Relaxed structures from a DFT study of SiCl2 adsorbed on Ni-terminated δ-Ni2Si(100) (axes b < a < c)

They can include metastable forms and reference structures, such as a clean host or a free molecule. Learned potentials proposed many of the starting structures, and made any amorphous part.

A slab (Cl2Ni48Si25), relaxed in rev-vdW-DF2 with the first 32 atoms held:
75
Lattice="10.2355 0 0 -0.551 10.2207 0 0 0 22.5" pbc="T T F"
Ni 0.311 1.679 6
Ni 7.85 4.234 6
Ni 5.154 6.789 6
Ni 2.457 9.344 6
Ni 4.737 0.949 6.646
Ni 2.041 3.504 6.646
Ni 9.58 6.059 6.646
Ni 6.883 8.614 6.646
Si 9.008 0.055 6.872
Si 6.311 2.61 6.872
Si 3.615 5.165 6.872
Si 0.918 7.72 6.872
Si 2.542 1.332 7.232
Si -0.155 3.887 7.232
Si 7.384 6.443 7.232
Si 4.687 8.998 7.232
Ni 8.507 2.226 7.459
Ni 5.81 4.782 7.459
Ni 3.114 7.337 7.459
Ni 0.417 9.892 7.459
Ni 6.777 0.401 8.104
Ni 4.081 2.956 8.104
Ni 1.384 5.511 8.104
Ni 8.923 8.067 8.104
Ni 0.762 2.154 8.508
Ni 8.3 4.709 8.508
Ni 5.604 7.264 8.508
Ni 2.907 9.819 8.508
Ni 9.268 0.329 9.154
Ni 6.571 2.884 9.154
Ni 3.874 5.439 9.154
Ni 1.178 7.994 9.154
Si 4.99 1.226 9.34
Si 2.302 3.777 9.344
Si 9.843 6.328 9.34
Si 7.141 8.884 9.318
Si 8.732 2.47 9.788
Si 6.033 5.018 9.791
Si 3.34 7.574 9.785
Si 0.643 10.13 9.779
Ni 2.774 1.578 9.931
Ni 0.082 4.134 9.926
Ni 7.618 6.687 9.913
Ni 4.928 9.243 9.922
Ni 7.176 0.852 10.534
Ni 4.497 3.399 10.54
Ni 1.81 5.952 10.541
Ni 9.347 8.485 10.577
Ni 0.344 1.724 11.044
Ni 7.892 4.272 11.038
Ni 2.491 9.385 11.039
Ni 5.18 6.817 11.055
Ni 4.732 0.939 11.575
Ni 2.023 3.483 11.572
Ni 9.555 6.038 11.575
Ni 6.86 8.568 11.555
Si 8.976 0.047 12.002
Ni 8.463 2.218 12.247
Ni 5.787 4.74 12.228
Si 7.378 6.395 12.229
Ni 3.082 7.307 12.234
Si 0.852 7.635 12.22
Si 4.62 8.997 12.217
Ni 0.406 9.862 12.217
Si 2.53 1.319 12.257
Si 6.233 2.526 12.321
Si -0.17 3.87 12.259
Si 3.553 5.096 12.276
Ni 6.772 0.31 12.923
Ni 4.035 2.923 12.911
Ni 1.349 5.465 12.898
Ni 8.842 8.052 12.983
Si 6.953 8.846 14.12
Cl 8.866 8.707 15.204
Cl 5.809 7.552 15.296

A slab (Cl2Ni48Si25), relaxed in rev-vdW-DF2 with the first 32 atoms held:
75
Lattice="10.2355 0 0 -0.551 10.2207 0 0 0 22.5" pbc="T T F"
Ni 0.311 1.679 6
Ni 7.85 4.234 6
Ni 5.154 6.789 6
Ni 2.457 9.344 6
Ni 4.737 0.949 6.646
Ni 2.041 3.504 6.646
Ni 9.58 6.059 6.646
Ni 6.883 8.614 6.646
Si 9.008 0.055 6.872
Si 6.311 2.61 6.872
Si 3.615 5.165 6.872
Si 0.918 7.72 6.872
Si 2.542 1.332 7.232
Si -0.155 3.887 7.232
Si 7.384 6.443 7.232
Si 4.687 8.998 7.232
Ni 8.507 2.226 7.459
Ni 5.81 4.782 7.459
Ni 3.114 7.337 7.459
Ni 0.417 9.892 7.459
Ni 6.777 0.401 8.104
Ni 4.081 2.956 8.104
Ni 1.384 5.511 8.104
Ni 8.923 8.067 8.104
Ni 0.762 2.154 8.508
Ni 8.3 4.709 8.508
Ni 5.604 7.264 8.508
Ni 2.907 9.819 8.508
Ni 9.268 0.329 9.154
Ni 6.571 2.884 9.154
Ni 3.874 5.439 9.154
Ni 1.178 7.994 9.154
Si 7.121 8.866 9.228
Si 4.979 1.235 9.373
Si 2.303 3.78 9.379
Si 9.853 6.316 9.373
Si 8.743 2.495 9.751
Si 6.045 5.012 9.806
Si 3.331 7.584 9.806
Si 0.672 10.142 9.751
Ni 7.631 6.676 9.905
Ni 4.907 9.257 9.905
Ni 2.782 1.585 9.972
Ni 0.085 4.141 9.972
Ni 4.493 3.404 10.548
Ni 1.809 5.947 10.548
Ni 7.126 0.963 10.572
Ni 9.465 8.445 10.572
Ni 0.363 1.734 10.962
Ni 7.903 4.196 11.089
Ni 5.151 6.787 11.079
Ni 2.416 9.395 11.089
Ni 6.813 8.54 11.418
Ni 4.754 0.899 11.636
Ni 2.021 3.483 11.617
Ni 9.529 6.073 11.636
Si 8.392 10.207 11.584
Ni 5.796 4.718 12.242
Si 7.351 6.417 12.233
Ni 3.05 7.319 12.242
Si 4.664 8.964 12.233
Si 2.546 1.311 12.319
Si 6.291 2.488 12.347
Si -0.177 3.89 12.319
Si 3.554 5.101 12.312
Si 0.797 7.694 12.347
Ni 8.573 2.132 12.393
Ni 0.319 9.953 12.393
Ni 6.915 0.223 12.943
Ni 4.072 2.918 12.912
Ni 1.346 5.501 12.912
Ni 8.737 8.194 12.943
Si 9.747 0.835 13.831
Cl 7.677 9.452 14.714
Cl 0.227 1.59 15.633

A slab (Cl2Ni48Si25), relaxed in rev-vdW-DF2 with the first 32 atoms held:
75
Lattice="10.2355 0 0 -0.551 10.2207 0 0 0 22.5" pbc="T T F"
Ni 0.311 1.679 6
Ni 7.85 4.234 6
Ni 5.154 6.789 6
Ni 2.457 9.344 6
Ni 4.737 0.949 6.646
Ni 2.041 3.504 6.646
Ni 9.58 6.059 6.646
Ni 6.883 8.614 6.646
Si 9.008 0.055 6.872
Si 6.311 2.61 6.872
Si 3.615 5.165 6.872
Si 0.918 7.72 6.872
Si 2.542 1.332 7.232
Si -0.155 3.887 7.232
Si 7.384 6.443 7.232
Si 4.687 8.998 7.232
Ni 8.507 2.226 7.459
Ni 5.81 4.782 7.459
Ni 3.114 7.337 7.459
Ni 0.417 9.892 7.459
Ni 6.777 0.401 8.104
Ni 4.081 2.956 8.104
Ni 1.384 5.511 8.104
Ni 8.923 8.067 8.104
Ni 0.762 2.154 8.508
Ni 8.3 4.709 8.508
Ni 5.604 7.264 8.508
Ni 2.907 9.819 8.508
Ni 9.268 0.329 9.154
Ni 6.571 2.884 9.154
Ni 3.874 5.439 9.154
Ni 1.178 7.994 9.154
Si 2.296 3.765 9.274
Si 9.831 6.343 9.344
Si 7.142 8.889 9.347
Si 5 1.217 9.356
Si 8.73 2.463 9.792
Si 6.048 5.021 9.782
Si 3.334 7.583 9.785
Si 0.644 10.125 9.793
Ni 2.774 1.568 9.928
Ni 0.076 4.141 9.881
Ni 7.62 6.694 9.933
Ni 4.923 9.248 9.934
Ni 7.2 0.842 10.544
Ni 4.517 3.375 10.533
Ni 9.341 8.511 10.546
Ni 1.757 5.979 10.586
Ni 7.891 4.282 11.046
Ni 5.194 6.832 11.037
Ni 2.502 9.38 11.049
Ni 0.336 1.699 11.062
Ni 2.008 3.47 11.477
Ni 4.699 0.948 11.596
Ni 9.576 6.032 11.588
Ni 6.867 8.598 11.578
Si 3.588 5.14 11.898
Ni 8.462 2.206 12.231
Si -0.172 3.858 12.17
Ni 5.801 4.755 12.242
Ni 0.402 9.85 12.23
Si 2.517 1.327 12.273
Si 6.22 2.534 12.299
Si 7.372 6.432 12.261
Ni 3.094 7.324 12.257
Si 0.852 7.627 12.304
Si 4.676 8.99 12.259
Si 8.398 10.213 12.279
Ni 6.743 0.36 12.908
Ni 3.994 2.983 12.937
Ni 8.886 8.033 12.905
Ni 1.434 5.411 12.987
Si 3.276 4.515 14.337
Cl 1.273 4.745 15.201
Cl 4.362 5.76 15.609

A slab (Cl2Ni48Si25), relaxed in rev-vdW-DF2 with the first 32 atoms held:
75
Lattice="10.2355 0 0 -0.551 10.2207 0 0 0 22.5" pbc="T T F"
Ni 0.311 1.679 6
Ni 7.85 4.234 6
Ni 5.154 6.789 6
Ni 2.457 9.344 6
Ni 4.737 0.949 6.646
Ni 2.041 3.504 6.646
Ni 9.58 6.059 6.646
Ni 6.883 8.614 6.646
Si 9.008 0.055 6.872
Si 6.311 2.61 6.872
Si 3.615 5.165 6.872
Si 0.918 7.72 6.872
Si 2.542 1.332 7.232
Si -0.155 3.887 7.232
Si 7.384 6.443 7.232
Si 4.687 8.998 7.232
Ni 8.507 2.226 7.459
Ni 5.81 4.782 7.459
Ni 3.114 7.337 7.459
Ni 0.417 9.892 7.459
Ni 6.777 0.401 8.104
Ni 4.081 2.956 8.104
Ni 1.384 5.511 8.104
Ni 8.923 8.067 8.104
Ni 0.762 2.154 8.508
Ni 8.3 4.709 8.508
Ni 5.604 7.264 8.508
Ni 2.907 9.819 8.508
Ni 9.268 0.329 9.154
Ni 6.571 2.884 9.154
Ni 3.874 5.439 9.154
Ni 1.178 7.994 9.154
Si 4.983 1.219 9.288
Si 7.151 8.879 9.313
Si 2.292 3.781 9.358
Si 9.844 6.331 9.354
Si 8.753 2.482 9.726
Si 6.041 5.03 9.776
Si 3.343 7.58 9.787
Si 0.635 10.144 9.801
Ni 2.759 1.576 9.935
Ni 0.086 4.137 9.949
Ni 7.625 6.685 9.929
Ni 4.94 9.255 9.889
Ni 1.803 5.955 10.538
Ni 9.362 8.495 10.536
Ni 7.28 0.854 10.608
Ni 4.452 3.419 10.551
Ni 7.914 4.219 11.037
Ni 5.203 6.853 11.042
Ni 2.494 9.378 11.047
Ni 0.219 1.732 11.114
Ni 4.721 0.908 11.506
Ni 6.878 8.619 11.54
Ni 2.027 3.44 11.603
Ni 9.554 6.039 11.589
Si 6.27 2.56 11.883
Si 8.95 0.039 12.208
Ni 5.811 4.786 12.173
Si 3.544 5.071 12.227
Ni 3.092 7.293 12.217
Si 4.668 8.969 12.198
Ni 0.405 9.878 12.216
Si 2.573 1.315 12.284
Si -0.175 3.866 12.279
Si 7.379 6.458 12.262
Si 0.856 7.653 12.283
Ni 8.419 2.268 12.585
Ni 1.353 5.465 12.887
Ni 8.889 8.069 12.885
Ni 6.708 0.364 12.972
Ni 4.158 2.91 12.962
Si 7.282 2.156 14.524
Cl 5.218 3.007 15.004
Cl 6.779 0.138 15.252

A slab (Cl2Ni48Si25), relaxed in rev-vdW-DF2 with the first 32 atoms held:
75
Lattice="10.2355 0 0 -0.551 10.2207 0 0 0 22.5" pbc="T T F"
Ni 0.311 1.679 6
Ni 7.85 4.234 6
Ni 5.154 6.789 6
Ni 2.457 9.344 6
Ni 4.737 0.949 6.646
Ni 2.041 3.504 6.646
Ni 9.58 6.059 6.646
Ni 6.883 8.614 6.646
Si 9.008 0.055 6.872
Si 6.311 2.61 6.872
Si 3.615 5.165 6.872
Si 0.918 7.72 6.872
Si 2.542 1.332 7.232
Si -0.155 3.887 7.232
Si 7.384 6.443 7.232
Si 4.687 8.998 7.232
Ni 8.507 2.226 7.459
Ni 5.81 4.782 7.459
Ni 3.114 7.337 7.459
Ni 0.417 9.892 7.459
Ni 6.777 0.401 8.104
Ni 4.081 2.956 8.104
Ni 1.384 5.511 8.104
Ni 8.923 8.067 8.104
Ni 0.762 2.154 8.508
Ni 8.3 4.709 8.508
Ni 5.604 7.264 8.508
Ni 2.907 9.819 8.508
Ni 9.268 0.329 9.154
Ni 6.571 2.884 9.154
Ni 3.874 5.439 9.154
Ni 1.178 7.994 9.154
Si 9.853 6.327 9.332
Si 7.122 8.882 9.266
Si 4.989 1.227 9.374
Si 2.306 3.779 9.361
Si 0.67 10.154 9.705
Si 8.737 2.476 9.782
Si 6.042 5.023 9.792
Si 3.321 7.59 9.812
Ni 0.086 4.134 9.929
Ni 7.643 6.703 9.882
Ni 4.897 9.236 9.94
Ni 2.786 1.583 9.952
Ni 7.141 0.867 10.535
Ni 4.498 3.398 10.539
Ni 1.815 5.94 10.544
Ni 9.48 8.512 10.642
Ni 0.379 1.666 11.025
Ni 7.905 4.282 11.04
Ni 5.169 6.806 11.059
Ni 2.313 9.396 11.136
Ni 6.858 8.565 11.47
Ni 4.731 0.866 11.624
Ni 2.009 3.481 11.595
Ni 9.574 6.064 11.566
Si 8.993 0.025 11.765
Ni 8.499 2.212 12.205
Ni 5.788 4.713 12.22
Si 7.35 6.39 12.165
Ni 3.078 7.324 12.224
Si 2.521 1.303 12.271
Si 6.244 2.489 12.298
Si -0.168 3.887 12.266
Si 3.55 5.1 12.289
Si 0.832 7.719 12.306
Si 4.71 8.957 12.295
Ni 0.306 9.965 12.7
Ni 4.043 2.907 12.891
Ni 1.343 5.505 12.901
Ni 6.886 0.302 12.955
Ni 8.795 8.034 12.974
Si 8.025 9.86 14.253
Cl 0.26 0.501 14.915
Cl 8.301 7.904 15.238
